Relaxed point defects in Ga3AlTe4 (P3m1)

Each is one defect in a periodic cell, named by the atoms that it adds and removes. Nearby atoms may have rearranged, and its site needn't be the most stable one. Unless it was free, the lattice is the bulk crystal's, which may come from another functional.

One interstitial Al atom (Al8Ga21Te28, charge -1), loosely relaxed in r2SCAN+rVV10:
57
Lattice="8.1388 7.0484 0 -2.0347 10.5726 0 0 0 17.0776" pbc="T T T"
Te 0.019 4.662 1.781
Te 4.094 4.655 1.773
Te 2.062 8.179 1.772
Te 6.125 8.172 1.783
Te 0.028 11.702 1.772
Te 4.093 11.699 1.768
Te 6.12 15.224 1.766
Ga 0.011 2.307 3.039
Ga 2.049 5.832 3.044
Ga 0.008 9.349 3.035
Ga 4.079 9.358 3.049
Ga 2.052 12.88 3.043
Ga 6.108 12.883 3.048
Ga 6.115 5.827 3.052
Ga 0.008 2.297 5.468
Ga 2.045 5.826 5.474
Ga 6.108 5.832 5.483
Ga 0.014 9.361 5.465
Ga 4.074 9.358 5.479
Ga 2.044 12.878 5.472
Ga 6.117 12.88 5.48
Te 0.025 4.638 6.734
Te 4.086 4.648 6.747
Te 2.05 8.172 6.738
Te 6.121 8.182 6.745
Te 0.023 11.703 6.738
Te 4.091 11.706 6.743
Te 6.134 15.237 6.737
Te 6.168 12.935 10.086
Te -0.081 2.329 10.249
Te 1.942 5.861 10.212
Te 5.983 5.894 10.229
Te 3.833 9.482 10.176
Te -0.119 9.517 10.338
Te 1.958 12.967 10.263
Ga 5.885 8.332 11.406
Ga 4.116 11.891 11.404
Ga -0.057 4.678 11.526
Ga 3.982 4.714 11.532
Ga 1.937 8.184 11.537
Ga 5.968 15.219 11.513
Al 0.459 0.456 12.151
Ga 1.412 11.115 12.256
Al 6.289 8.151 13.85
Al 3.89 11.75 13.889
Al -0.126 4.794 14.013
Al 3.951 4.754 14.014
Al 1.958 8.413 13.992
Al 6.004 15.453 13.974
Al -0.137 11.797 14.196
Te 4.095 9.424 15.125
Te 1.918 5.977 15.227
Te 5.941 13.009 15.176
Te 5.968 5.938 15.271
Te 1.988 13.005 15.326
Te -0.144 2.49 15.369
Te -0.097 9.4 15.397

One interstitial Al atom (Al8Ga21Te28, charge -3), loosely relaxed in r2SCAN+rVV10:
57
Lattice="8.1388 7.0484 0 -2.0347 10.5726 0 0 0 17.0776" pbc="T T T"
Te -0.004 4.595 1.767
Te 4.055 4.574 1.774
Te 2.043 8.095 1.769
Te 6.095 8.1 1.762
Te 0.008 11.625 1.763
Te 4.064 11.629 1.755
Te 6.1 15.148 1.75
Ga -0.015 2.231 3.033
Ga 6.092 5.748 3.044
Ga -0.016 9.269 3.035
Ga 4.058 9.288 3.048
Ga 2.026 12.799 3.045
Ga 2.016 5.755 3.057
Ga 6.085 12.804 3.054
Ga -0.013 2.237 5.476
Ga 2.03 5.768 5.495
Ga 6.109 5.771 5.486
Ga -0.013 9.285 5.476
Ga 4.071 9.294 5.488
Ga 2.028 12.809 5.482
Ga 6.095 12.82 5.501
Te 0.006 11.634 6.749
Te 0.014 4.578 6.763
Te 4.08 4.585 6.75
Te 2.041 8.124 6.758
Te 6.107 8.115 6.772
Te 4.067 11.64 6.772
Te 6.116 15.172 6.78
Te 6.269 12.918 10.001
Te -0.059 2.4 10.239
Te 2.144 5.99 10.152
Te 4.036 9.475 10.222
Te 1.957 13.076 10.21
Te 6.179 6.005 10.347
Te -0.093 9.532 10.341
Ga 4.115 11.93 11.333
Ga 0.153 4.756 11.441
Ga 4.132 4.81 11.534
Ga 2.027 8.313 11.516
Ga 6.072 15.106 11.464
Al -0.067 0.403 12.033
Ga 6.044 9.935 12.106
Ga 1.396 11.202 12.182
Al 3.931 11.736 13.821
Al -0.272 4.67 13.892
Al 6.268 8.182 13.948
Al 6.028 15.53 13.916
Al 3.949 4.73 14.019
Al 1.961 8.327 13.989
Al -0.302 11.719 13.987
Te 5.935 13.035 15.127
Te 1.859 5.912 15.173
Te 4.026 9.439 15.177
Te 1.937 12.952 15.221
Te 5.963 5.906 15.313
Te -0.068 9.405 15.361
Te -0.082 2.489 15.45

One interstitial Al atom (Al8Ga21Te28, charge -2, atomic moments summing to 0.4 μB), loosely relaxed in r2SCAN+rVV10:
57
Lattice="8.1388 7.0484 0 -2.0347 10.5726 0 0 0 17.0776" pbc="T T T"
Te 0.006 4.611 1.787
Te 4.073 4.595 1.768
Te 2.049 8.117 1.767
Te 6.109 8.117 1.778
Te 0.011 11.637 1.778
Te 4.078 11.644 1.758
Te 6.106 15.163 1.762
Ga -0.006 2.251 3.046
Ga 6.098 5.766 3.048
Ga -0.008 9.283 3.043
Ga 4.062 9.304 3.05
Ga 2.036 12.821 3.043
Ga 2.036 5.778 3.054
Ga 6.089 12.825 3.054
Ga -0.006 2.245 5.479
Ga 2.044 5.779 5.488
Ga 6.105 5.778 5.483
Ga -0.004 9.294 5.477
Ga 4.068 9.308 5.486
Ga 2.039 12.827 5.477
Ga 6.098 12.832 5.49
Te 0.016 4.596 6.742
Te 0.016 11.647 6.74
Te 4.086 4.596 6.757
Te 2.045 8.128 6.756
Te 6.109 8.123 6.756
Te 4.079 11.655 6.764
Te 6.116 15.18 6.764
Te 6.225 12.934 10.096
Te -0.061 2.445 10.157
Te 2.126 5.968 10.175
Te 3.982 9.494 10.194
Te 1.932 13.068 10.223
Te -0.119 9.509 10.309
Te 6.166 6.003 10.357
Ga 4.066 11.931 11.357
Ga 0.132 4.751 11.465
Ga 4.122 4.803 11.547
Ga 2.004 8.297 11.502
Ga 6.061 15.159 11.51
Al -0.075 0.498 11.967
Ga 6.038 9.901 12.011
Ga 1.304 11.163 12.136
Al 3.917 11.713 13.839
Al -0.178 4.663 13.936
Al 6.304 8.207 13.945
Al 3.978 4.712 14.024
Al 1.944 8.316 13.967
Al -0.318 11.695 13.994
Al 6.03 15.347 13.993
Te 4.038 9.391 15.141
Te 1.902 5.911 15.188
Te 1.92 12.917 15.214
Te 5.952 12.931 15.171
Te 6.007 5.899 15.286
Te -0.09 9.372 15.348
Te -0.073 2.477 15.475

One interstitial Te atom (Al7Ga21Te29, charge +2), loosely relaxed in r2SCAN+rVV10:
57
Lattice="8.1388 7.0484 0 -2.0347 10.5726 0 0 0 17.0776" pbc="T T T"
Te 0.376 11.572 1.412
Te 0.144 4.831 1.586
Te 6.17 8.151 1.617
Te 4.178 4.699 1.744
Te 4.254 11.693 1.801
Te 6.203 15.23 1.836
Te 2.228 8.17 1.87
Ga 0.333 2.332 2.223
Ga 2.144 12.891 2.901
Ga 0.111 9.43 2.981
Ga 2.134 5.803 3.061
Ga 6.191 5.885 3.064
Ga 4.263 9.37 3.101
Ga 6.258 12.848 3.072
Te -0.075 1.503 4.59
Ga 2.124 12.991 5.342
Ga 0.028 9.265 5.412
Ga 2.049 5.76 5.498
Ga 6.131 5.917 5.516
Ga 4.17 9.351 5.543
Ga 6.123 12.848 5.505
Te -0.056 11.777 6.541
Te 2.066 8.173 6.7
Te 4.036 11.737 6.73
Te 6.129 15.254 6.714
Te 4.096 4.627 6.759
Te 0 4.937 7.064
Te 5.745 7.988 7.252
Ga -0.242 2.406 7.729
Te 2.062 5.9 10.22
Te -0.023 9.392 10.178
Te 4.025 9.453 10.24
Te 2.022 12.926 10.189
Te 6.058 12.956 10.226
Te 6.084 5.84 10.258
Te -0.017 2.362 10.445
Ga 4.051 4.672 11.527
Ga 0 4.873 11.518
Ga 2.023 8.244 11.502
Ga 5.963 8.161 11.531
Ga 0.134 11.661 11.523
Ga 4.06 11.781 11.531
Ga 6.116 15.29 11.527
Al 4.075 4.705 13.997
Al 0.012 4.753 14
Al 2.044 8.236 13.983
Al 6.075 8.221 14.007
Al 0.032 11.736 14.003
Al 4.076 11.759 14.002
Al 6.11 15.273 13.998
Te -0.001 2.368 15.179
Te -0.002 9.389 15.248
Te 2.048 5.9 15.254
Te 6.103 5.878 15.254
Te 4.053 9.415 15.264
Te 2.042 12.939 15.252
Te 6.095 12.934 15.265

One interstitial Te atom (Al7Ga21Te29, charge +4), relaxed in r2SCAN+rVV10:
57
Lattice="8.1388 7.0484 0 -2.0347 10.5726 0 0 0 17.0776" pbc="T T T"
Te 4.101 4.773 1.713
Te 2.064 8.223 1.728
Te 0.013 11.774 1.734
Te 4.106 11.755 1.732
Te 6.083 15.27 1.742
Te 6.165 8.225 1.766
Te 0.023 4.721 1.878
Ga -0.007 9.401 2.915
Ga 2.055 12.985 2.892
Ga 0.034 2.338 3.031
Ga 2.082 5.922 3.022
Ga 6.11 5.893 3.046
Ga 4.096 9.399 2.951
Ga 6.062 12.95 3.021
Ga -0.029 9.356 5.334
Ga 2.084 13.043 5.301
Ga 4.126 9.367 5.367
Ga -0.179 2.444 5.482
Ga 2.096 5.741 5.47
Ga 6.115 5.895 5.485
Ga 6.239 13.064 5.476
Te 0.035 11.779 6.496
Te 2.051 8.245 6.614
Te 4.09 11.768 6.561
Te 0.024 4.736 6.786
Te 4.131 4.667 6.793
Te 6.071 8.234 6.8
Te 6.154 15.347 6.782
Te 1.969 10.739 8.56
Te 0.044 2.413 10.191
Te 6.094 5.925 10.205
Te 1.965 5.979 10.211
Te 6.051 12.908 10.198
Te 4.057 9.434 10.394
Te -0.034 9.465 10.486
Te 2.018 12.931 10.574
Ga -0.015 4.749 11.536
Ga 4.017 4.955 11.51
Ga 6.288 8.224 11.544
Ga 5.94 15.17 11.541
Ga 2.044 8.207 11.683
Ga -0.153 11.835 11.743
Ga 4.194 11.759 11.715
Al -0.016 4.722 14.035
Al 4.043 4.692 14.029
Al 6.141 15.283 14.049
Al 2.034 8.235 14.147
Al 6.103 8.29 14.051
Al -0.065 11.798 14.204
Al 4.118 11.764 14.183
Te 6.093 5.898 15.191
Te 2.023 5.855 15.304
Te 2.032 12.964 15.321
Te -0.075 2.421 15.384
Te -0.027 9.412 15.351
Te 4.074 9.395 15.362
Te 6.142 12.979 15.356

One interstitial Te atom (Al7Ga21Te29, charge -2), relaxed in r2SCAN+rVV10:
57
Lattice="8.1388 7.0484 0 -2.0347 10.5726 0 0 0 17.0776" pbc="T T T"
Te 0.058 4.676 1.787
Te 4.119 4.727 1.814
Te 2.047 8.214 1.799
Te 6.15 8.213 1.792
Te 0.017 11.701 1.816
Te 4.1 11.747 1.817
Te 6.137 15.27 1.789
Ga 0.024 2.338 3.072
Ga 2.057 5.875 3.07
Ga 6.143 5.878 3.082
Ga 0.007 9.376 3.089
Ga 4.09 9.38 3.057
Ga 2.032 12.933 3.059
Ga 6.15 12.917 3.055
Ga 0.02 2.345 5.499
Ga 2.055 5.879 5.5
Ga 6.133 5.882 5.502
Ga 0.006 9.389 5.506
Ga 4.091 9.392 5.488
Ga 2.036 12.928 5.495
Ga 6.143 12.925 5.488
Te 4.104 11.751 6.735
Te 0.042 4.69 6.769
Te 4.106 4.71 6.757
Te 2.066 8.226 6.762
Te 6.136 8.226 6.771
Te 0.018 11.727 6.762
Te 6.13 15.263 6.777
Te 1.532 13.14 9.845
Te 3.952 9.418 10.08
Te 6.135 13.004 10.101
Te 1.969 6.063 10.241
Te -0.28 2.402 10.337
Te 5.967 5.781 10.321
Te -0.17 9.523 10.356
Ga 3.839 4.608 11.498
Ga -0.026 4.826 11.506
Ga 5.84 8.167 11.51
Ga 1.965 8.414 11.524
Ga -0.118 11.961 11.507
Ga 6.012 15.213 11.554
Ga 5.008 11.224 11.689
Te 2.985 12.344 12.929
Al 3.966 4.411 14.007
Al -0.062 4.766 14.001
Al 5.863 8.183 13.986
Al 1.977 8.374 14.001
Al 0.092 11.951 14.013
Al 6.041 15.218 14.02
Al 4.903 11.282 14.183
Te -0.222 2.341 15.108
Te 2.014 5.985 15.135
Te 5.979 5.765 15.162
Te -0.108 9.533 15.164
Te 6.271 13.049 15.547
Te 3.977 9.25 15.55
Te 1.406 13.216 15.9

One interstitial Te atom (Al7Ga21Te29, charge -4), loosely relaxed in r2SCAN+rVV10:
57
Lattice="8.1388 7.0484 0 -2.0347 10.5726 0 0 0 17.0776" pbc="T T T"
Te -0.773 11.457 1.472
Te 4.266 11.677 1.77
Te 1.963 8.298 1.92
Te 4.006 4.615 2.038
Te 0.013 4.766 1.972
Te 5.916 8.18 1.968
Te 5.956 15.158 2.003
Ga 1.817 12.323 3.017
Ga -0.147 2.365 3.115
Ga -0.14 9.469 3.064
Ga 2.06 5.911 3.204
Ga 3.959 9.484 3.188
Ga 5.971 5.827 3.254
Ga 6.022 12.862 3.259
Ga 2.287 13.185 5.403
Ga 0.041 2.429 5.537
Ga -0.022 9.608 5.494
Ga 2.081 5.992 5.63
Ga 4.024 9.591 5.623
Ga 6.055 5.978 5.67
Ga 6.053 12.976 5.679
Te 0.035 4.769 6.821
Te 1.972 8.377 6.818
Te 6.121 8.378 6.821
Te 0.084 11.918 6.758
Te 6.146 15.4 6.824
Te 4.065 4.895 7.02
Te 4.116 11.824 7.051
Te 1.975 5.927 10.175
Te 6.166 5.972 10.198
Te 3.998 9.367 10.196
Te 6.165 12.992 10.166
Te 1.901 13.007 10.329
Te 0.002 2.354 10.377
Te -0.021 9.479 10.455
Ga 4.083 4.909 11.423
Ga 4.046 11.812 11.486
Ga -0.063 4.724 11.573
Ga 2.05 8.182 11.561
Ga 6.037 8.389 11.631
Ga 6.041 15.261 11.562
Ga -0.022 11.819 11.83
Al 5.466 10.933 13.358
Al 4.196 4.793 13.886
Al 0.047 4.627 14.032
Al 2.114 8.082 14.033
Al 6.079 15.116 14.041
Al 6.031 8.116 14.076
Te 2.728 12.829 14.161
Al 0.165 11.76 14.354
Te 0.008 9.209 15.214
Te -0.109 2.281 15.265
Te 2.156 5.713 15.3
Te 4.036 9.393 15.267
Te 6.144 5.776 15.387
Te 6.247 12.836 15.353
Te 1.314 12.56 16.634

One interstitial Te atom (Al7Ga21Te29, charge -1, atomic moments summing to 0.6 μB), relaxed in r2SCAN+rVV10:
57
Lattice="8.1388 7.0484 0 -2.0347 10.5726 0 0 0 17.0776" pbc="T T T"
Te 0.046 4.68 1.801
Te 4.105 4.715 1.811
Te 2.047 8.217 1.806
Te 6.143 8.21 1.799
Te 0.008 11.717 1.812
Te 4.097 11.746 1.817
Te 6.132 15.273 1.798
Ga 0.016 2.338 3.08
Ga 2.054 5.873 3.075
Ga 6.125 5.871 3.08
Ga 0.006 9.389 3.085
Ga 4.088 9.383 3.061
Ga 2.03 12.927 3.062
Ga 6.138 12.921 3.061
Ga 0.015 2.339 5.509
Ga 2.052 5.873 5.506
Ga 6.116 5.87 5.508
Ga 0.008 9.401 5.512
Ga 4.088 9.393 5.492
Ga 2.035 12.924 5.497
Ga 6.134 12.922 5.491
Te 4.1 11.75 6.74
Te 0.033 4.688 6.767
Te 4.094 4.698 6.769
Te 2.062 8.224 6.761
Te 6.128 8.217 6.77
Te 0.02 11.737 6.777
Te 6.13 15.263 6.769
Te 1.68 13.064 9.964
Te 3.958 9.408 10.106
Te 6.116 13.009 10.114
Te 1.964 6.045 10.205
Te -0.258 2.424 10.305
Te 5.98 5.795 10.288
Te -0.165 9.509 10.33
Ga 3.851 4.666 11.488
Ga -0.009 4.84 11.501
Ga 5.881 8.148 11.504
Ga 1.953 8.389 11.522
Ga -0.15 11.932 11.502
Ga 6.008 15.233 11.548
Ga 5.078 11.181 11.686
Te 2.892 12.376 12.957
Al 3.951 4.51 14.001
Al -0.049 4.782 13.999
Al 5.892 8.184 13.986
Al 1.963 8.358 13.999
Al 0.015 11.925 14.01
Al 6.03 15.236 14.011
Al 4.887 11.291 14.141
Te -0.215 2.369 15.144
Te 5.984 5.79 15.183
Te 2 5.982 15.186
Te -0.113 9.519 15.178
Te 3.974 9.27 15.509
Te 6.24 13.045 15.512
Te 1.535 13.154 15.792

Ga in place of one Al atom (Al6Ga22Te28, charge -2), relaxed in r2SCAN+rVV10:
56
Lattice="8.1388 7.0484 0 -2.0347 10.5726 0 0 0 17.0776" pbc="T T T"
Te 0.019 4.69 1.798
Te 4.087 4.685 1.764
Te 2.055 8.207 1.786
Te 6.121 8.21 1.79
Te 0.02 11.729 1.793
Te 4.083 11.735 1.782
Te 6.128 15.262 1.789
Ga 0.007 2.337 3.06
Ga 2.053 5.861 3.059
Ga 6.102 5.859 3.054
Ga 0.011 9.384 3.066
Ga 4.075 9.392 3.06
Ga 2.041 12.919 3.053
Ga 6.103 12.913 3.061
Ga 0.004 2.341 5.492
Ga 2.042 5.865 5.49
Ga 6.105 5.867 5.487
Ga 0.011 9.386 5.498
Ga 4.071 9.391 5.492
Ga 2.05 12.915 5.488
Ga 6.106 12.912 5.493
Te 0.019 4.69 6.761
Te 4.088 4.687 6.766
Te 2.056 8.208 6.772
Te 6.121 8.212 6.762
Te 0.024 11.741 6.759
Te 4.088 11.733 6.771
Te 6.12 15.263 6.762
Te -0.036 2.409 10.182
Te -0.01 9.403 10.231
Te 2.11 12.975 10.241
Te 2.029 5.869 10.328
Te 6.102 5.919 10.34
Te 4.035 9.424 10.32
Te 6.103 12.954 10.299
Ga -0.017 4.681 11.573
Ga 4.096 4.709 11.609
Ga 1.997 8.25 11.566
Ga 6.18 8.269 11.6
Ga 4.098 11.772 11.606
Ga 0.074 11.854 11.562
Ga 6.134 15.333 11.622
Ga -1.353 11.019 13.366
Al 1.956 8.249 14.044
Al -0.035 4.633 14.068
Al 4.066 4.59 14.092
Al 6.18 8.222 14.077
Al 3.987 11.801 14.099
Al 6.105 15.326 14.103
Te 2.007 5.866 15.249
Te 4.019 9.384 15.245
Te 6.035 5.878 15.331
Te -0.007 9.451 15.307
Te 1.949 12.873 15.261
Te 6.081 12.919 15.299
Te -0.012 2.368 15.385

Ga in place of one Al atom (Al6Ga22Te28, charge -1, atomic moments summing to 0.5 μB), relaxed in r2SCAN+rVV10:
56
Lattice="8.1388 7.0484 0 -2.0347 10.5726 0 0 0 17.0776" pbc="T T T"
Te 0.027 4.687 1.799
Te 4.096 4.677 1.773
Te 2.061 8.205 1.789
Te 6.135 8.206 1.798
Te 0.034 11.726 1.786
Te 4.092 11.733 1.782
Te 6.134 15.259 1.792
Ga 0.025 2.333 3.06
Ga 2.06 5.858 3.057
Ga 6.111 5.854 3.056
Ga 0.018 9.385 3.063
Ga 4.084 9.389 3.056
Ga 2.05 12.91 3.056
Ga 6.112 12.909 3.057
Ga 0.018 2.34 5.492
Ga 2.056 5.865 5.489
Ga 6.117 5.861 5.488
Ga 0.025 9.385 5.494
Ga 4.085 9.389 5.489
Ga 2.062 12.915 5.491
Ga 6.122 12.91 5.49
Te 0.035 4.69 6.757
Te 4.098 4.687 6.766
Te 2.071 8.207 6.764
Te 6.132 8.208 6.753
Te 0.037 11.738 6.755
Te 4.104 11.732 6.764
Te 6.135 15.26 6.752
Te -0.065 2.412 10.195
Te -0.023 9.386 10.217
Te 2.003 5.886 10.323
Te 6.1 5.913 10.308
Te 4.043 9.405 10.317
Te 2.061 12.962 10.287
Te 6.086 12.957 10.305
Ga -0.021 11.789 11.427
Ga -0.027 4.698 11.584
Ga 4.08 4.741 11.593
Ga 6.155 8.25 11.594
Ga 1.997 8.255 11.575
Ga 4.091 11.751 11.597
Ga 6.115 15.325 11.599
Ga -0.92 11.284 13.64
Al 4.034 4.618 14.064
Al -0.067 4.668 14.073
Al 1.957 8.24 14.052
Al 6.147 8.208 14.079
Al 3.962 11.77 14.069
Al 6.079 15.322 14.085
Te 1.83 12.828 15.113
Te 1.984 5.869 15.268
Te 6.029 5.856 15.331
Te 4.012 9.381 15.258
Te 6.023 12.924 15.288
Te -0.082 2.393 15.426
Te -0.041 9.382 15.372

Ga in place of one Te atom (Al7Ga22Te27, charge +1), relaxed in r2SCAN+rVV10:
56
Lattice="8.1388 7.0484 0 -2.0347 10.5726 0 0 0 17.0776" pbc="T T T"
Te 4.078 4.725 1.821
Te 6.057 8.229 1.846
Te 4.043 11.729 1.85
Te 6.032 15.23 1.835
Te 0.014 4.698 1.877
Te 1.977 8.217 1.878
Ga 0.041 11.761 2.682
Ga -0.097 2.349 3.05
Ga 2.047 5.852 3.125
Ga 6.064 5.886 3.119
Ga -0.126 9.348 3.054
Ga 3.99 9.403 3.12
Ga 6.049 12.894 3.116
Ga 2.067 13 3.118
Ga 0.074 2.341 5.518
Ga 0.027 9.376 5.519
Ga 2.121 5.871 5.563
Ga 6.111 5.873 5.553
Ga 4.106 9.422 5.559
Ga 6.125 12.928 5.557
Ga 2.204 13.011 5.55
Te 0.062 4.697 6.746
Te 0.109 11.76 6.735
Te 2.079 8.228 6.788
Te 6.171 8.241 6.767
Te 6.133 15.278 6.803
Te 4.13 4.736 6.898
Te 4.158 11.732 6.866
Te -0.021 2.36 10.22
Te 2.01 5.887 10.241
Te 6.087 5.886 10.245
Te -0.02 9.405 10.225
Te 4.051 9.393 10.224
Te 2.012 12.931 10.227
Te 6.09 12.931 10.238
Ga -0.006 4.695 11.508
Ga 4.063 4.703 11.506
Ga 2.021 8.234 11.509
Ga 6.106 8.236 11.509
Ga 4.057 11.748 11.49
Ga -0.01 11.752 11.492
Ga 6.103 15.281 11.51
Al -0.008 4.695 13.994
Al 4.057 4.698 13.989
Al 2.026 8.226 13.995
Al 6.1 8.225 13.994
Al -0.008 11.742 13.973
Al 4.065 11.741 13.979
Al 6.104 15.268 13.993
Te 6.09 5.871 15.245
Te 2.013 12.914 15.241
Te -0.005 2.343 15.259
Te 2.015 5.876 15.252
Te -0.017 9.41 15.263
Te 4.053 9.401 15.252
Te 6.083 12.92 15.251

Ga in place of one Te atom (Al7Ga22Te27, charge -3), loosely relaxed in r2SCAN+rVV10:
56
Lattice="8.1388 7.0484 0 -2.0347 10.5726 0 0 0 17.0776" pbc="T T T"
Ga 0.037 11.772 1.275
Te 4.118 4.693 1.839
Te 2.062 8.21 1.845
Te 6.118 15.247 1.846
Te 0.027 4.719 1.857
Te 6.164 8.25 1.854
Te 4.129 11.738 1.854
Ga -0.004 9.823 2.82
Ga 1.724 12.705 2.842
Ga 0.391 2.156 2.866
Ga 2.07 5.873 3.05
Ga 6.12 5.889 3.049
Ga 4.091 9.387 3.051
Ga 6.127 12.922 3.101
Ga 0.05 2.337 5.333
Ga 0.009 9.441 5.294
Ga 2.029 12.9 5.322
Ga 2.064 5.872 5.485
Ga 6.12 5.874 5.485
Ga 4.093 9.391 5.486
Ga 6.123 12.919 5.526
Te 0.049 4.677 6.749
Te 4.107 4.672 6.74
Te 2.038 8.237 6.721
Te 6.157 8.228 6.736
Te 0.037 11.741 6.746
Te 6.155 15.294 6.735
Te 4.087 11.738 6.755
Te -0.023 2.346 10.344
Te 1.996 5.877 10.33
Te 6.071 5.886 10.325
Te 4.044 9.423 10.332
Te 6.059 12.933 10.347
Te -0.027 9.431 10.353
Te 1.991 12.92 10.354
Ga -0.025 4.697 11.629
Ga 4.05 4.706 11.624
Ga 2.023 8.233 11.618
Ga 6.085 8.231 11.626
Ga 4.045 11.757 11.648
Ga 6.089 15.288 11.628
Ga -0.019 11.763 11.686
Al -0.042 4.675 14.112
Al 4.061 4.682 14.105
Al 1.99 8.219 14.1
Al 6.079 8.248 14.107
Al 4.034 11.774 14.129
Al 6.107 15.28 14.112
Al -0.021 11.754 14.188
Te -0.046 2.352 15.435
Te 2.001 5.866 15.356
Te 6.076 5.881 15.359
Te -0.026 9.389 15.427
Te 4.022 9.4 15.366
Te 6.076 12.934 15.386
Te 2.003 12.937 15.452

Al in place of one Ga atom (Al8Ga20Te28, charge -2), relaxed in r2SCAN+rVV10:
56
Lattice="8.1388 7.0484 0 -2.0347 10.5726 0 0 0 17.0776" pbc="T T T"
Te 0.06 4.753 1.68
Te 6.152 15.384 1.733
Te 4.137 4.745 1.83
Te 6.101 8.25 1.813
Te 2.052 8.269 1.824
Te 4.096 11.781 1.781
Te -0.046 11.837 1.882
Ga 2.024 5.888 3.042
Al -0.178 2.547 3.147
Ga 6.171 5.91 3.109
Ga 0.011 9.464 3.098
Ga 4.111 9.476 3.112
Ga 2.063 12.935 3.054
Ga 6.167 13.111 3.191
Ga 6.28 11.308 4.879
Ga 2.026 5.771 5.478
Ga 6.256 5.827 5.545
Ga -0.017 9.319 5.537
Ga 4.065 9.331 5.548
Ga 2.164 12.863 5.481
Ga 0.194 2.213 5.582
Te 4.15 4.666 6.684
Te 2.037 8.097 6.748
Te 4.197 11.698 6.704
Te 6.17 15.171 6.724
Te 0.112 4.584 6.82
Te 6.154 8.179 6.774
Te 0.238 11.635 6.827
Te -0.101 2.426 10.306
Te 1.933 5.953 10.301
Te 5.997 5.951 10.286
Te -0.102 9.477 10.291
Te 3.966 9.485 10.291
Te 1.938 13.011 10.299
Te 6.001 13.004 10.302
Ga -0.09 4.779 11.585
Ga 3.982 4.784 11.587
Ga 1.946 8.307 11.578
Ga 6.009 8.297 11.576
Ga -0.08 11.822 11.579
Ga 3.981 11.829 11.586
Ga 6.012 15.357 11.575
Al -0.089 4.782 14.067
Al 3.976 4.781 14.066
Al 1.947 8.307 14.057
Al 6.007 8.301 14.054
Al -0.087 11.83 14.058
Al 3.973 11.827 14.068
Al 6.015 15.359 14.056
Te -0.104 2.425 15.324
Te 1.937 5.964 15.338
Te 6.005 5.957 15.334
Te -0.097 9.485 15.331
Te 3.971 9.477 15.338
Te 1.931 13.008 15.343
Te 6.001 13.011 15.329

Al in place of one Te atom (Al8Ga21Te27, charge +3), loosely relaxed in r2SCAN+rVV10:
56
Lattice="8.1388 7.0484 0 -2.0347 10.5726 0 0 0 17.0776" pbc="T T T"
Te 0.016 4.735 1.832
Te 6.113 8.243 1.839
Te 0.013 11.776 1.841
Te 4.105 4.729 1.919
Te 2.053 8.269 1.913
Te 4.056 11.767 1.933
Te 6.129 15.305 1.891
Ga 0.002 2.386 3.048
Ga 2.025 5.899 3.125
Ga 6.13 5.932 3.149
Ga -0.005 9.463 3.139
Ga 6.112 12.947 3.122
Ga 4.115 9.403 3.155
Ga 1.983 12.945 3.152
Ga -0.013 2.444 5.466
Ga 2.033 5.902 5.55
Ga 6.098 12.909 5.549
Ga 6.156 5.878 5.583
Ga -0.026 9.389 5.576
Ga 4.022 9.454 5.609
Ga 2.063 13.01 5.607
Te 0.018 4.713 6.823
Te 4.093 4.769 6.841
Te 2.03 8.24 6.842
Te 6.12 15.243 6.828
Te 6.23 8.267 6.885
Te -0.096 11.789 6.857
Te 4.069 11.779 6.864
Al 0.02 1.319 9.116
Te 1.968 5.781 10.182
Te 6.121 5.779 10.2
Te -0.028 9.345 10.219
Te 4.127 9.325 10.183
Te 6.099 12.819 10.197
Te 1.96 12.92 10.196
Ga 6.165 8.136 11.447
Ga 2.087 8.157 11.508
Ga -0.094 11.734 11.453
Ga 4.044 11.683 11.505
Ga 6.111 15.207 11.542
Ga 3.985 4.655 11.552
Ga -0.023 5.004 11.669
Al 4.047 4.711 14.035
Al 2.029 8.216 14
Al 6.18 8.248 13.979
Al 4.04 11.738 13.987
Al -0.081 11.784 13.984
Al 6.097 15.228 14.025
Al -0.018 4.683 14.147
Te 6.1 5.895 15.223
Te -0.013 9.421 15.212
Te 4.083 9.375 15.196
Te 1.988 12.903 15.222
Te 2.021 5.901 15.314
Te 6.037 12.907 15.313
Te -0.017 2.344 15.353

Al in place of one Te atom (Al8Ga21Te27, charge -1), relaxed in r2SCAN+rVV10:
56
Lattice="8.1388 7.0484 0 -2.0347 10.5726 0 0 0 17.0776" pbc="T T T"
Te 0.025 4.705 1.787
Te 4.106 4.686 1.794
Te 2.047 8.22 1.799
Te 6.123 8.25 1.787
Te 4.083 11.74 1.788
Te 6.117 15.284 1.786
Te 0.023 11.747 1.939
Ga 2.058 5.863 3.049
Ga 6.114 5.903 3.046
Ga 6.106 12.928 3.037
Ga 4.067 9.401 3.059
Ga -0.04 2.395 3.177
Ga -0.002 9.337 3.183
Ga 2.099 12.947 3.189
Ga 2.079 5.834 5.48
Ga 6.13 5.936 5.48
Ga 4.037 9.399 5.493
Ga 6.11 12.919 5.465
Ga 0.03 2.366 5.634
Ga -0.015 9.398 5.644
Ga 2.06 12.904 5.652
Al 0.019 11.743 6.258
Te 4.147 4.731 6.744
Te 2.063 8.157 6.74
Te 6.061 15.23 6.747
Te 0.024 4.769 6.75
Te 6.081 8.262 6.759
Te 4.153 11.717 6.775
Te 1.998 12.917 10.249
Te -0.003 2.342 10.25
Te 2.016 5.874 10.273
Te 6.083 5.876 10.269
Te -0.019 9.412 10.25
Te 4.052 9.401 10.271
Te 6.083 12.921 10.274
Ga -0.006 4.69 11.545
Ga 4.063 4.69 11.545
Ga 2.028 8.229 11.543
Ga 6.108 8.226 11.543
Ga 4.052 11.75 11.543
Ga 6.101 15.276 11.541
Ga -0.004 11.742 11.565
Al -0.008 4.685 14.026
Al 4.062 4.686 14.026
Al 2.022 8.225 14.024
Al 6.102 8.223 14.025
Al -0.007 11.742 14.046
Al 4.055 11.746 14.024
Al 6.107 15.273 14.022
Te -0.019 2.346 15.311
Te 2.017 5.872 15.286
Te 6.09 5.869 15.286
Te -0.015 9.394 15.312
Te 4.052 9.396 15.291
Te 2.02 12.918 15.31
Te 6.088 12.921 15.286
